Relaxed structures from a DFT study of the reaction O-H* + ZnEt2 → O-ZnEt* + C2H6 (first ligand exchange) on hydroxylated anatase TiO2(001), with 4.7 terminal OH per nm²

They can include metastable forms and reference structures, such as a clean host or a free molecule. Learned potentials proposed many of the starting structures, and made any amorphous part.

A slab (C4H22O78Ti36Zn), relaxed in r2SCAN+rVV10 with the first 63 atoms held:
141
Lattice="11.3252 0 0 0 11.3252 0 0 0 27.5" pbc="T T F"
H 8.209 0.358 6
H 1.219 0.565 6.51
H 5.074 3.08 6.616
O 7.602 0.597 6.709
H 11.316 2.146 6.725
O 0.296 0.587 6.818
O 3.492 0.589 6.821
H 3.692 1.567 6.768
H 7.426 2.144 6.76
O 11.254 3.138 6.788
O 4.137 3.077 6.883
O 7.269 3.125 6.881
O 0.017 5.879 7.621
O 3.733 5.895 7.627
O 7.56 5.909 7.598
O 11.28 9.149 7.622
O 3.805 9.166 7.598
O 7.571 9.197 7.658
Ti 11.31 4.165 8.206
Ti 3.755 10.856 8.22
Ti 7.536 10.867 8.233
Ti 3.772 4.221 8.28
Ti 7.527 4.213 8.252
Ti 11.322 10.812 8.269
Ti -0.001 7.499 8.414
Ti 3.772 7.538 8.405
Ti 7.549 7.511 8.417
O 5.666 11.151 8.643
O 1.909 3.917 8.657
O 9.411 4.004 8.693
O 9.453 11.131 8.65
O 5.644 4.198 8.778
O 5.663 7.532 8.775
O 9.434 7.519 8.785
O 1.884 7.566 8.78
O 1.871 10.9 8.752
O 3.765 3.738 10.233
O 7.541 3.722 10.218
O 11.323 3.737 10.187
O 7.551 11.246 10.197
O 11.315 11.25 10.237
O 3.781 11.277 10.204
O 3.774 7.502 10.328
O 7.546 7.479 10.333
O 11.324 7.494 10.337
Ti 1.874 3.714 10.639
Ti 9.431 3.734 10.633
Ti 5.655 11.305 10.639
Ti 9.438 11.298 10.65
Ti 5.659 3.75 10.664
Ti 1.887 7.501 10.727
Ti 5.658 7.518 10.728
Ti 9.437 7.509 10.728
Ti 1.89 11.271 10.658
O 1.876 1.839 11.058
O 5.665 1.846 11.059
O 9.434 1.844 11.06
O 1.883 5.615 11.093
O 5.657 5.631 11.125
O 9.435 5.617 11.103
O 1.894 9.389 11.119
O 5.66 9.404 11.093
O 9.427 9.398 11.096
O 5.645 11.286 12.599
O 9.437 11.298 12.639
O 1.87 3.722 12.671
O 5.664 3.723 12.692
O 9.435 3.727 12.68
O 1.88 7.508 12.684
O 5.666 7.519 12.701
O 9.422 7.512 12.685
O 1.889 11.294 12.652
Ti 1.885 9.411 13.039
Ti 5.655 9.409 13.03
Ti 9.428 9.416 13.028
Ti 5.653 1.825 13.077
Ti 1.888 1.855 13.103
Ti 9.436 1.868 13.099
Ti 1.876 5.602 13.105
Ti 5.664 5.586 13.123
Ti 9.43 5.604 13.124
O 3.77 9.418 13.432
O 7.543 9.433 13.426
O 11.318 9.404 13.423
O 7.555 1.822 13.51
O 11.317 1.813 13.546
O 3.767 1.852 13.527
O 3.777 5.636 13.53
O 11.319 5.614 13.541
O 7.537 5.62 13.571
O 5.667 1.385 14.957
O 1.892 5.9 15.032
O 1.879 9.44 14.987
O 9.431 9.393 14.978
O 5.656 9.472 14.981
O 1.89 1.677 15.077
O 9.417 1.717 15.101
O 5.634 5.743 15.121
O 9.441 5.877 15.063
Ti 7.542 9.41 15.346
Ti 11.316 9.411 15.336
Ti 3.77 9.43 15.352
Ti 0.009 1.432 15.516
Ti 3.793 1.405 15.504
Ti 7.539 1.389 15.469
Ti 0.002 6.083 15.518
Ti 3.776 6.074 15.493
Ti 7.55 6.049 15.551
O 0.029 7.783 16.111
O 3.785 7.757 16.089
O 7.491 7.758 16.09
O 7.603 11.055 16.139
O 11.285 11.088 16.103
O 3.733 11.05 16.165
O 7.123 2.544 16.837
O 4.107 2.502 16.863
O 0.057 2.504 17.002
H 3.893 3.478 16.964
H 0.108 4.066 17.005
H 7.511 4.075 17.046
O 3.527 4.987 16.972
O 0.093 5.067 16.976
O 7.646 5.064 17.033
H 6.176 2.529 17.083
H 2.649 5.047 17.378
H 10.806 2.353 17.772
H 9.49 7.68 17.8
H 9.193 2.913 18.284
Zn 9.411 5.375 18.796
C 9.347 7.317 18.822
H 7.168 7.498 18.838
C 9.429 3.461 19.206
H 7.994 8.968 19.347
H 10.198 7.702 19.394
C 8.035 7.873 19.389
H 10.436 3.169 19.534
H 7.389 3.309 19.962
C 8.405 3.053 20.272
H 7.893 7.591 20.435
H 8.416 1.978 20.479
H 8.588 3.566 21.219

A slab (C4H22O78Ti36Zn), relaxed in r2SCAN+rVV10 with the first 63 atoms held:
141
Lattice="11.3252 0 0 0 11.3252 0 0 0 27.5" pbc="T T F"
H 8.209 0.358 6
H 1.219 0.565 6.51
H 5.074 3.08 6.616
O 7.602 0.597 6.709
H 11.316 2.146 6.725
O 0.296 0.587 6.818
O 3.492 0.589 6.821
H 3.692 1.567 6.768
H 7.426 2.144 6.76
O 11.254 3.138 6.788
O 4.137 3.077 6.883
O 7.269 3.125 6.881
O 0.017 5.879 7.621
O 3.733 5.895 7.627
O 7.56 5.909 7.598
O 11.28 9.149 7.622
O 3.805 9.166 7.598
O 7.571 9.197 7.658
Ti 11.31 4.165 8.206
Ti 3.755 10.856 8.22
Ti 7.536 10.867 8.233
Ti 3.772 4.221 8.28
Ti 7.527 4.213 8.252
Ti 11.322 10.812 8.269
Ti -0.001 7.499 8.414
Ti 3.772 7.538 8.405
Ti 7.549 7.511 8.417
O 5.666 11.151 8.643
O 1.909 3.917 8.657
O 9.411 4.004 8.693
O 9.453 11.131 8.65
O 5.644 4.198 8.778
O 5.663 7.532 8.775
O 9.434 7.519 8.785
O 1.884 7.566 8.78
O 1.871 10.9 8.752
O 3.765 3.738 10.233
O 7.541 3.722 10.218
O 11.323 3.737 10.187
O 7.551 11.246 10.197
O 11.315 11.25 10.237
O 3.781 11.277 10.204
O 3.774 7.502 10.328
O 7.546 7.479 10.333
O 11.324 7.494 10.337
Ti 1.874 3.714 10.639
Ti 9.431 3.734 10.633
Ti 5.655 11.305 10.639
Ti 9.438 11.298 10.65
Ti 5.659 3.75 10.664
Ti 1.887 7.501 10.727
Ti 5.658 7.518 10.728
Ti 9.437 7.509 10.728
Ti 1.89 11.271 10.658
O 1.876 1.839 11.058
O 5.665 1.846 11.059
O 9.434 1.844 11.06
O 1.883 5.615 11.093
O 5.657 5.631 11.125
O 9.435 5.617 11.103
O 1.894 9.389 11.119
O 5.66 9.404 11.093
O 9.427 9.398 11.096
O 5.645 11.287 12.6
O 9.44 11.297 12.638
O 1.872 3.722 12.672
O 5.662 3.723 12.692
O 9.435 3.727 12.68
O 1.88 7.508 12.685
O 5.668 7.518 12.702
O 9.421 7.512 12.685
O 1.888 11.294 12.651
Ti 1.885 9.41 13.039
Ti 5.656 9.409 13.03
Ti 9.428 9.416 13.028
Ti 5.654 1.826 13.078
Ti 1.889 1.854 13.104
Ti 9.437 1.868 13.096
Ti 1.876 5.602 13.107
Ti 5.664 5.585 13.123
Ti 9.43 5.604 13.124
O 3.77 9.417 13.431
O 7.543 9.437 13.425
O 11.318 9.401 13.424
O 7.555 1.822 13.507
O 11.318 1.815 13.547
O 3.768 1.851 13.526
O 3.777 5.639 13.532
O 11.318 5.613 13.542
O 7.537 5.618 13.571
O 5.669 1.396 14.961
O 1.891 5.894 15.035
O 1.879 9.443 14.987
O 9.432 9.398 14.979
O 5.656 9.477 14.979
O 1.89 1.673 15.074
O 9.419 1.71 15.093
O 5.635 5.735 15.125
O 9.44 5.878 15.063
Ti 7.542 9.416 15.344
Ti 11.317 9.41 15.336
Ti 3.771 9.431 15.351
Ti 0.007 1.431 15.516
Ti 3.793 1.407 15.505
Ti 7.543 1.394 15.468
Ti 0.001 6.081 15.521
Ti 3.777 6.073 15.494
Ti 7.55 6.049 15.553
O 0.03 7.783 16.11
O 3.787 7.758 16.087
O 7.485 7.759 16.079
O 7.6 11.059 16.139
O 11.289 11.092 16.104
O 3.734 11.051 16.166
O 7.149 2.557 16.834
O 4.092 2.502 16.867
O 0.049 2.502 17.007
H 3.887 3.48 16.967
H 0.056 4.074 17.032
O 3.525 4.99 16.977
O 0.077 5.073 16.983
O 7.663 5.084 17.05
H 6.208 2.545 17.093
H 7.548 4.094 17.068
H 2.642 5.045 17.372
H 9.453 7.78 17.762
H 10.979 2.249 17.853
H 9.256 3.026 18.44
Zn 9.334 5.512 18.848
C 9.292 7.454 18.794
H 7.113 7.648 18.787
H 7.943 9.133 19.24
C 9.414 3.626 19.345
C 7.979 8.04 19.326
H 10.139 7.851 19.364
H 0.277 3.473 19.541
H 8.544 3.398 19.971
C 10.691 3.2 20.082
H 10.735 2.12 20.277
H 7.829 7.803 20.382
H 10.765 3.691 21.054

A slab (C4H22O78Ti36Zn), relaxed in r2SCAN+rVV10 with the first 63 atoms held:
141
Lattice="11.3252 0 0 0 11.3252 0 0 0 27.5" pbc="T T F"
H 8.209 0.358 6
H 1.219 0.565 6.51
H 5.074 3.08 6.616
O 7.602 0.597 6.709
H 11.316 2.146 6.725
O 0.296 0.587 6.818
O 3.492 0.589 6.821
H 3.692 1.567 6.768
H 7.426 2.144 6.76
O 11.254 3.138 6.788
O 4.137 3.077 6.883
O 7.269 3.125 6.881
O 0.017 5.879 7.621
O 3.733 5.895 7.627
O 7.56 5.909 7.598
O 11.28 9.149 7.622
O 3.805 9.166 7.598
O 7.571 9.197 7.658
Ti 11.31 4.165 8.206
Ti 3.755 10.856 8.22
Ti 7.536 10.867 8.233
Ti 3.772 4.221 8.28
Ti 7.527 4.213 8.252
Ti 11.322 10.812 8.269
Ti -0.001 7.499 8.414
Ti 3.772 7.538 8.405
Ti 7.549 7.511 8.417
O 5.666 11.151 8.643
O 1.909 3.917 8.657
O 9.411 4.004 8.693
O 9.453 11.131 8.65
O 5.644 4.198 8.778
O 5.663 7.532 8.775
O 9.434 7.519 8.785
O 1.884 7.566 8.78
O 1.871 10.9 8.752
O 3.765 3.738 10.233
O 7.541 3.722 10.218
O 11.323 3.737 10.187
O 7.551 11.246 10.197
O 11.315 11.25 10.237
O 3.781 11.277 10.204
O 3.774 7.502 10.328
O 7.546 7.479 10.333
O 11.324 7.494 10.337
Ti 1.874 3.714 10.639
Ti 9.431 3.734 10.633
Ti 5.655 11.305 10.639
Ti 9.438 11.298 10.65
Ti 5.659 3.75 10.664
Ti 1.887 7.501 10.727
Ti 5.658 7.518 10.728
Ti 9.437 7.509 10.728
Ti 1.89 11.271 10.658
O 1.876 1.839 11.058
O 5.665 1.846 11.059
O 9.434 1.844 11.06
O 1.883 5.615 11.093
O 5.657 5.631 11.125
O 9.435 5.617 11.103
O 1.894 9.389 11.119
O 5.66 9.404 11.093
O 9.427 9.398 11.096
O 1.885 11.291 12.65
O 5.665 11.283 12.599
O 9.431 11.298 12.637
O 1.877 3.724 12.669
O 5.652 3.731 12.693
O 9.443 3.733 12.682
O 1.894 7.501 12.696
O 5.656 7.516 12.698
O 9.425 7.519 12.674
Ti 1.885 9.407 13.041
Ti 5.664 9.41 13.033
Ti 9.43 9.421 13.03
Ti 1.887 1.847 13.106
Ti 5.659 1.829 13.071
Ti 9.438 1.869 13.099
Ti 1.884 5.588 13.11
Ti 5.662 5.591 13.129
Ti 9.426 5.612 13.105
O 3.775 9.447 13.433
O 7.546 9.421 13.436
O 11.32 9.423 13.428
O 7.552 1.846 13.501
O 11.319 1.831 13.545
O 3.774 1.852 13.512
O 0.004 5.636 13.525
O 3.767 5.641 13.57
O 7.537 5.617 13.561
O 5.67 1.367 14.944
O 9.449 5.971 15.016
O 1.884 9.395 14.985
O 5.657 9.4 14.988
O 9.438 9.39 14.981
O 1.906 1.637 15.054
O 9.408 1.669 15.074
O 1.865 5.763 15.111
O 5.652 5.76 15.127
Ti 3.773 9.413 15.347
Ti 11.32 9.417 15.347
Ti 7.55 9.388 15.363
Ti 0.004 1.43 15.518
Ti 3.794 1.39 15.481
Ti 7.537 1.378 15.459
Ti 3.781 6.043 15.537
Ti 7.563 6.056 15.549
Ti 11.324 6.086 15.488
O 3.748 7.718 16.095
O 0.028 7.758 16.115
O 7.568 11.038 16.123
O 0.015 11.06 16.133
O 7.524 7.752 16.15
O 3.744 11.024 16.151
O 4.112 2.5 16.819
O 7.14 2.544 16.822
O 0.016 2.437 16.971
H 11.299 3.433 17.038
H 3.916 3.47 16.986
H 7.608 4.045 17.004
O 7.81 5.023 16.969
O 11.05 4.992 16.956
H 6.194 2.546 17.067
O 3.713 5 17.066
H 10.14 5.047 17.297
H 3.114 5.205 17.793
H 9.756 9.631 17.823
H 9.061 0.748 18.085
H 2.512 0.829 18.406
H 1.831 3.268 18.634
H 8.222 9.781 18.671
C 9.29 10.023 18.734
C 9.537 0.198 18.904
Zn 0.074 0.742 18.981
C 1.94 1.184 19.27
C 2.203 2.68 19.479
H 3.272 2.899 19.586
H 9.699 9.442 19.564
H 9.035 0.546 19.815
H 2.322 0.621 20.128
H 1.705 3.06 20.375

A slab (C4H22O78Ti36Zn), relaxed in r2SCAN+rVV10 with the first 63 atoms held:
141
Lattice="11.3252 0 0 0 11.3252 0 0 0 27.5" pbc="T T F"
H 8.209 0.358 6
H 1.219 0.565 6.51
H 5.074 3.08 6.616
O 7.602 0.597 6.709
H 11.316 2.146 6.725
O 0.296 0.587 6.818
O 3.492 0.589 6.821
H 3.692 1.567 6.768
H 7.426 2.144 6.76
O 11.254 3.138 6.788
O 4.137 3.077 6.883
O 7.269 3.125 6.881
O 0.017 5.879 7.621
O 3.733 5.895 7.627
O 7.56 5.909 7.598
O 11.28 9.149 7.622
O 3.805 9.166 7.598
O 7.571 9.197 7.658
Ti 11.31 4.165 8.206
Ti 3.755 10.856 8.22
Ti 7.536 10.867 8.233
Ti 3.772 4.221 8.28
Ti 7.527 4.213 8.252
Ti 11.322 10.812 8.269
Ti -0.001 7.499 8.414
Ti 3.772 7.538 8.405
Ti 7.549 7.511 8.417
O 9.453 11.131 8.65
O 5.666 11.151 8.643
O 1.91 3.917 8.657
O 9.411 4.004 8.693
O 5.644 4.198 8.778
O 5.663 7.532 8.775
O 9.434 7.519 8.785
O 1.884 7.566 8.78
O 1.871 10.9 8.752
O 3.765 3.738 10.233
O 7.541 3.722 10.218
O 11.323 3.737 10.187
O 7.551 11.246 10.197
O 11.315 11.25 10.237
O 3.781 11.277 10.204
O 3.774 7.502 10.328
O 7.546 7.479 10.333
O 11.324 7.494 10.337
Ti 1.874 3.714 10.639
Ti 9.431 3.734 10.633
Ti 5.655 11.305 10.639
Ti 9.438 11.298 10.65
Ti 5.659 3.75 10.664
Ti 1.887 7.501 10.727
Ti 5.658 7.518 10.728
Ti 9.437 7.51 10.728
Ti 1.89 11.271 10.658
O 1.876 1.839 11.058
O 5.665 1.846 11.06
O 9.434 1.844 11.06
O 1.883 5.615 11.093
O 5.657 5.632 11.125
O 9.435 5.617 11.103
O 1.894 9.389 11.119
O 5.66 9.404 11.093
O 9.427 9.398 11.096
O 5.644 11.285 12.599
O 9.435 11.298 12.639
O 1.87 3.722 12.671
O 5.664 3.723 12.693
O 9.433 3.727 12.679
O 1.88 7.508 12.684
O 5.665 7.518 12.701
O 9.422 7.512 12.685
O 1.888 11.295 12.652
Ti 1.883 9.411 13.039
Ti 5.653 9.409 13.031
Ti 9.425 9.415 13.028
Ti 5.653 1.825 13.077
Ti 1.887 1.855 13.104
Ti 9.435 1.868 13.099
Ti 1.877 5.602 13.105
Ti 5.664 5.586 13.124
Ti 9.43 5.604 13.125
O 3.769 9.417 13.433
O 7.541 9.431 13.426
O 11.317 9.405 13.423
O 7.554 1.822 13.509
O 11.316 1.812 13.546
O 3.765 1.852 13.525
O 3.778 5.636 13.531
O 11.318 5.613 13.54
O 7.537 5.621 13.574
O 5.665 1.383 14.954
O 1.893 5.904 15.03
O 1.878 9.442 14.987
O 9.43 9.395 14.978
O 5.655 9.473 14.982
O 1.889 1.686 15.079
O 9.416 1.723 15.103
O 5.635 5.744 15.125
O 9.441 5.878 15.064
Ti 7.542 9.411 15.346
Ti 11.316 9.413 15.335
Ti 3.769 9.432 15.352
Ti 0.006 1.435 15.517
Ti 3.792 1.408 15.503
Ti 7.536 1.393 15.468
Ti 0.002 6.083 15.516
Ti 3.776 6.076 15.495
Ti 7.55 6.052 15.556
O 0.024 7.784 16.106
O 3.784 7.76 16.09
O 7.491 7.762 16.099
O 7.601 11.057 16.136
O 11.283 11.091 16.101
O 3.731 11.054 16.165
O 7.11 2.551 16.829
O 4.118 2.509 16.858
O 0.052 2.506 17.004
H 3.897 3.483 16.964
H 0.122 4.063 17.001
H 7.514 4.078 17.048
O 3.524 4.989 16.974
O 0.104 5.065 16.973
O 7.659 5.065 17.035
H 6.161 2.54 17.067
H 2.646 5.047 17.379
H 10.771 2.376 17.755
H 9.41 7.664 17.823
H 9.157 2.87 18.279
Zn 9.45 5.336 18.777
C 9.574 7.274 18.832
H 0.43 7.417 18.808
C 9.396 3.425 19.196
H 8.743 7.66 19.433
C 10.906 7.795 19.383
H 10.966 8.889 19.364
H 10.389 3.103 19.543
H 7.342 3.339 19.923
C 8.346 3.062 20.253
H 11.062 7.488 20.42
H 8.327 1.991 20.48
H 8.528 3.587 21.193

A slab (H12O78Ti36), relaxed in r2SCAN+rVV10 with the first 63 atoms held:
126
Lattice="11.3252 0 0 0 11.3252 0 0 0 27.5" pbc="T T F"
H 8.209 0.358 6
H 1.219 0.565 6.51
H 5.074 3.08 6.616
O 7.602 0.597 6.709
H 11.316 2.146 6.725
O 0.296 0.587 6.818
O 3.492 0.589 6.821
H 3.692 1.567 6.768
H 7.426 2.144 6.76
O 11.254 3.138 6.788
O 4.137 3.077 6.883
O 7.269 3.125 6.881
O 0.017 5.879 7.621
O 3.733 5.895 7.627
O 7.56 5.909 7.598
O 11.28 9.149 7.622
O 3.805 9.166 7.598
O 7.571 9.197 7.658
Ti 11.31 4.165 8.206
Ti 3.755 10.856 8.22
Ti 7.536 10.867 8.233
Ti 3.772 4.221 8.28
Ti 7.527 4.213 8.252
Ti 11.322 10.812 8.269
Ti -0.001 7.499 8.414
Ti 3.772 7.538 8.405
Ti 7.549 7.511 8.417
O 9.453 11.131 8.65
O 5.666 11.151 8.643
O 1.91 3.917 8.657
O 9.411 4.004 8.693
O 5.644 4.198 8.778
O 5.663 7.532 8.775
O 9.434 7.519 8.785
O 1.884 7.566 8.78
O 1.871 10.9 8.752
O 3.765 3.738 10.233
O 7.541 3.722 10.218
O 11.323 3.737 10.187
O 7.551 11.246 10.197
O 11.315 11.25 10.237
O 3.781 11.277 10.204
O 3.774 7.502 10.328
O 7.546 7.479 10.333
O 11.324 7.494 10.337
Ti 1.874 3.714 10.639
Ti 9.431 3.734 10.633
Ti 5.655 11.305 10.639
Ti 9.438 11.298 10.65
Ti 5.659 3.75 10.664
Ti 1.887 7.501 10.727
Ti 5.658 7.518 10.728
Ti 9.437 7.51 10.728
Ti 1.89 11.271 10.658
O 1.876 1.839 11.058
O 5.665 1.846 11.06
O 9.434 1.844 11.06
O 1.883 5.615 11.093
O 5.657 5.632 11.125
O 9.435 5.617 11.103
O 1.894 9.389 11.119
O 5.66 9.404 11.093
O 9.427 9.398 11.096
O 5.653 11.301 12.627
O 9.432 11.282 12.607
O 1.883 3.729 12.672
O 5.659 3.733 12.692
O 9.426 3.725 12.682
O 1.873 7.509 12.675
O 5.662 7.522 12.695
O 9.431 7.504 12.695
O 1.888 11.294 12.656
Ti 1.88 9.415 13.04
Ti 5.654 9.421 13.03
Ti 9.432 9.403 13.03
Ti 5.661 1.846 13.112
Ti 9.433 1.831 13.078
Ti 1.891 1.861 13.105
Ti 1.875 5.611 13.102
Ti 5.653 5.599 13.116
Ti 9.436 5.578 13.121
O 3.768 9.429 13.427
O 7.545 9.447 13.425
O 11.317 9.419 13.431
O 0 1.835 13.507
O 7.55 1.852 13.522
O 3.776 5.639 13.527
O 3.768 1.842 13.554
O 7.54 5.649 13.565
O 11.31 5.612 13.558
O 9.446 1.393 14.963
O 5.681 1.584 15.046
O 1.895 5.976 15.013
O 1.881 9.361 14.988
O 5.657 9.415 14.975
O 9.428 9.399 14.983
O 1.856 1.679 15.083
O 9.424 5.744 15.12
O 5.638 5.783 15.118
Ti 3.768 9.423 15.347
Ti 7.542 9.411 15.341
Ti 11.318 9.381 15.353
Ti 3.781 1.43 15.538
Ti 7.566 1.379 15.493
Ti 11.318 1.371 15.466
Ti 7.556 6.047 15.526
Ti 0.01 6.05 15.542
Ti 3.769 6.099 15.493
O 7.525 7.722 16.092
O 11.285 7.746 16.147
O 3.805 7.767 16.126
O 0.031 11.028 16.13
O 3.747 11.047 16.138
O 7.533 11.015 16.161
O 3.842 2.47 16.945
O 7.826 2.474 16.858
O 10.95 2.523 16.854
H 3.778 3.462 17.022
H 7.665 3.454 16.988
H 0.075 4.034 17.002
O 0.264 5.014 16.96
O 3.489 5.019 16.965
H 10.012 2.525 17.117
O 7.477 4.999 17.055
H 2.571 5.05 17.287
H 6.825 5.215 17.73

A slab (C2H16O78Ti36Zn), relaxed in r2SCAN+rVV10 with the first 63 atoms held:
133
Lattice="11.3252 0 0 0 11.3252 0 0 0 27.5" pbc="T T F"
H 8.209 0.358 6
H 1.219 0.565 6.51
H 5.074 3.08 6.616
O 7.602 0.597 6.709
H 11.316 2.146 6.725
O 0.296 0.587 6.818
O 3.492 0.589 6.821
H 3.692 1.567 6.768
H 7.426 2.144 6.76
O 11.254 3.138 6.787
O 4.137 3.077 6.883
O 7.269 3.125 6.881
O 0.017 5.879 7.621
O 3.733 5.895 7.627
O 7.56 5.909 7.598
O 11.28 9.149 7.622
O 3.805 9.166 7.598
O 7.571 9.197 7.658
Ti 11.31 4.165 8.206
Ti 3.755 10.856 8.22
Ti 7.536 10.867 8.233
Ti 3.772 4.221 8.28
Ti 7.527 4.213 8.252
Ti 11.322 10.812 8.269
Ti -0.001 7.499 8.414
Ti 3.772 7.538 8.405
Ti 7.549 7.511 8.417
O 5.666 11.151 8.643
O 1.909 3.917 8.657
O 9.411 4.004 8.693
O 9.453 11.131 8.65
O 5.644 4.198 8.778
O 5.663 7.532 8.775
O 9.434 7.519 8.785
O 1.884 7.566 8.78
O 1.871 10.9 8.752
O 3.765 3.738 10.233
O 7.541 3.722 10.218
O 11.323 3.737 10.187
O 7.551 11.246 10.197
O 11.315 11.25 10.237
O 3.781 11.277 10.204
O 3.774 7.502 10.328
O 7.546 7.479 10.333
O 11.324 7.494 10.337
Ti 1.874 3.714 10.639
Ti 9.431 3.734 10.633
Ti 5.655 11.305 10.639
Ti 9.438 11.298 10.65
Ti 5.659 3.75 10.664
Ti 1.887 7.501 10.727
Ti 5.658 7.518 10.728
Ti 9.437 7.509 10.728
Ti 1.89 11.271 10.658
O 1.876 1.839 11.058
O 5.665 1.846 11.059
O 9.434 1.844 11.06
O 1.883 5.615 11.093
O 5.657 5.631 11.125
O 9.435 5.617 11.103
O 1.894 9.389 11.119
O 5.66 9.404 11.093
O 9.427 9.398 11.096
O 5.657 11.286 12.604
O 9.428 11.293 12.631
O 1.876 3.724 12.67
O 5.652 3.724 12.693
O 9.44 3.723 12.683
O 1.88 7.514 12.665
O 5.664 7.516 12.699
O 9.424 7.507 12.69
O 1.888 11.296 12.66
Ti 1.88 9.417 13.04
Ti 5.665 9.408 13.034
Ti 9.421 9.41 13.033
Ti 5.678 1.826 13.083
Ti 1.881 1.868 13.097
Ti 9.417 1.852 13.103
Ti 1.873 5.619 13.09
Ti 5.665 5.586 13.124
Ti 9.432 5.591 13.126
O 3.77 9.41 13.434
O 7.543 9.422 13.434
O 11.318 9.394 13.427
O 0.005 1.806 13.539
O 3.76 1.833 13.533
O 7.548 1.855 13.51
O 3.772 5.623 13.527
O 11.32 5.599 13.537
O 7.539 5.619 13.579
O 5.656 1.393 14.97
O 1.889 6.067 14.975
O 1.882 9.397 14.991
O 9.432 9.414 14.979
O 5.654 9.455 14.983
O 9.432 1.596 15.057
O 1.889 1.755 15.118
O 5.622 5.769 15.119
O 9.454 5.838 15.078
Ti 3.772 9.419 15.348
Ti 11.315 9.396 15.343
Ti 7.544 9.391 15.372
Ti 0.001 1.418 15.495
Ti 3.791 1.413 15.477
Ti 7.534 1.353 15.522
Ti 0.01 6.089 15.509
Ti 3.761 6.093 15.469
Ti 7.552 6.036 15.558
O 7.522 7.742 16.139
O 3.812 7.768 16.116
O 0.009 11.076 16.099
O 3.719 11.075 16.134
O 11.295 7.782 16.152
O 7.571 10.99 16.212
O 7.309 2.432 16.865
O 4.171 2.55 16.88
H 3.783 3.492 16.906
H 7.649 3.993 16.939
O 3.348 4.929 16.86
O 0.312 5.016 16.893
O 11.171 2.505 16.993
H 0.124 4.036 16.982
O 7.604 4.988 16.979
H 2.402 4.956 17.102
H 10.395 2.371 17.552
Zn 5.825 2.707 18.076
C 5.718 3.175 19.95
H 7.361 4.613 19.961
H 4.915 3.91 20.057
H 7.84 2.989 20.431
H 5.399 2.29 20.508
C 7.035 3.724 20.503
H 6.944 3.998 21.559

A slab (C2H16O78Ti36Zn), relaxed in r2SCAN+rVV10 with the first 63 atoms held:
133
Lattice="11.3252 0 0 0 11.3252 0 0 0 27.5" pbc="T T F"
H 8.209 0.358 6
H 1.219 0.565 6.51
H 5.074 3.08 6.616
O 7.602 0.597 6.709
H 11.316 2.146 6.725
O 0.296 0.587 6.818
O 3.492 0.589 6.821
H 3.692 1.567 6.768
H 7.426 2.144 6.76
O 11.254 3.138 6.787
O 4.137 3.077 6.883
O 7.269 3.125 6.881
O 0.017 5.879 7.621
O 3.733 5.895 7.627
O 7.56 5.909 7.598
O 11.28 9.149 7.622
O 3.805 9.166 7.598
O 7.571 9.197 7.658
Ti 11.31 4.165 8.206
Ti 3.755 10.856 8.22
Ti 7.536 10.867 8.233
Ti 3.772 4.221 8.28
Ti 7.527 4.213 8.252
Ti 11.322 10.812 8.269
Ti -0.001 7.499 8.414
Ti 3.772 7.538 8.405
Ti 7.549 7.511 8.417
O 5.666 11.151 8.643
O 1.909 3.917 8.657
O 9.411 4.004 8.693
O 9.453 11.131 8.65
O 5.644 4.198 8.778
O 5.663 7.532 8.775
O 9.434 7.519 8.785
O 1.884 7.566 8.78
O 1.871 10.9 8.752
O 3.765 3.738 10.233
O 7.541 3.722 10.218
O 11.323 3.737 10.187
O 7.551 11.246 10.197
O 11.315 11.25 10.237
O 3.781 11.277 10.204
O 3.774 7.502 10.328
O 7.546 7.479 10.333
O 11.324 7.494 10.337
Ti 1.874 3.714 10.639
Ti 9.431 3.734 10.633
Ti 5.655 11.305 10.639
Ti 9.438 11.298 10.65
Ti 5.659 3.75 10.664
Ti 1.887 7.501 10.727
Ti 5.658 7.518 10.728
Ti 9.437 7.509 10.728
Ti 1.89 11.271 10.658
O 1.876 1.839 11.058
O 5.665 1.846 11.059
O 9.434 1.844 11.06
O 1.883 5.615 11.093
O 5.657 5.631 11.125
O 9.435 5.617 11.103
O 1.894 9.389 11.119
O 5.66 9.404 11.093
O 9.427 9.398 11.096
O 5.657 11.286 12.604
O 9.428 11.293 12.632
O 1.876 3.724 12.67
O 5.652 3.724 12.693
O 9.439 3.723 12.682
O 1.879 7.514 12.666
O 5.664 7.516 12.7
O 9.424 7.507 12.69
O 1.888 11.295 12.66
Ti 1.88 9.417 13.04
Ti 5.664 9.408 13.034
Ti 9.419 9.41 13.033
Ti 5.68 1.826 13.083
Ti 1.883 1.868 13.097
Ti 9.419 1.853 13.103
Ti 1.872 5.619 13.09
Ti 5.665 5.586 13.124
Ti 9.431 5.592 13.126
O 3.77 9.409 13.434
O 7.542 9.422 13.435
O 11.318 9.393 13.427
O 0.005 1.807 13.54
O 3.761 1.833 13.532
O 7.548 1.855 13.51
O 3.772 5.624 13.526
O 11.319 5.599 13.537
O 7.538 5.618 13.58
O 5.655 1.393 14.969
O 1.889 6.066 14.975
O 1.881 9.397 14.991
O 9.431 9.414 14.979
O 5.654 9.455 14.984
O 9.433 1.598 15.058
O 1.889 1.755 15.117
O 5.622 5.769 15.119
O 9.453 5.839 15.078
Ti 3.772 9.419 15.348
Ti 11.315 9.396 15.343
Ti 7.544 9.392 15.373
Ti 0 1.418 15.495
Ti 3.791 1.413 15.476
Ti 7.534 1.354 15.523
Ti 0.009 6.089 15.51
Ti 3.761 6.093 15.469
Ti 7.552 6.036 15.558
O 7.522 7.742 16.139
O 3.811 7.768 16.116
O 0.008 11.076 16.099
O 3.719 11.076 16.134
O 11.295 7.783 16.152
O 7.571 10.991 16.212
O 7.307 2.432 16.865
O 4.172 2.549 16.881
H 3.785 3.492 16.905
H 7.645 3.993 16.941
O 3.35 4.928 16.86
O 0.31 5.016 16.894
O 11.177 2.503 16.996
H 0.122 4.036 16.984
O 7.602 4.987 16.979
H 2.403 4.955 17.102
H 10.413 2.358 17.568
Zn 5.822 2.693 18.079
C 5.738 3.133 19.962
H 7.351 4.605 19.967
H 4.923 3.849 20.097
H 7.874 2.982 20.393
H 5.449 2.231 20.51
C 7.055 3.698 20.498
H 6.982 3.949 21.561
